Relaxed crystal structures

Na2GeP2Se6 (C2/m), relaxed in r2SCAN+rVV10:
{"group": "C2/m", "cell": {"a": 7.42, "b": 11.85, "c": 6.457, "beta": 89.71}, "sites": [["Na", "4g", 0, 0.3286, 0], ["P", "4i", 0.8523, 0, 0.4512], ["Ge", "2a", 0, 0, 0], ["Se", "4i", 0.3049, 0, 0.2646], ["Se", "8j", 0.8235, 0.1551, 0.2712]]}

Na2GeP2Se6 (P312), relaxed in r2SCAN+rVV10:
{"group": "P312", "cell": {"a": 6.678, "c": 7.244}, "sites": [["Ge", "1c", "1/3", "2/3", 0], ["Na", "1e", "2/3", "1/3", 0], ["Na", "1f", "2/3", "1/3", 0.5], ["P", "2g", 0, 0, 0.1573], ["Se", "6l", 0.3013, 0.9751, 0.2442]]}

Na2GeP2S6 (P312), relaxed in r2SCAN+rVV10:
{"group": "P312", "cell": {"a": 6.356, "c": 7.019}, "sites": [["Ge", "1c", "1/3", "2/3", 0], ["Na", "1e", "2/3", "1/3", 0], ["Na", "1f", "2/3", "1/3", 0.5], ["P", "2g", 0, 0, 0.1606], ["S", "6l", 0.2973, 0.9817, 0.241]]}
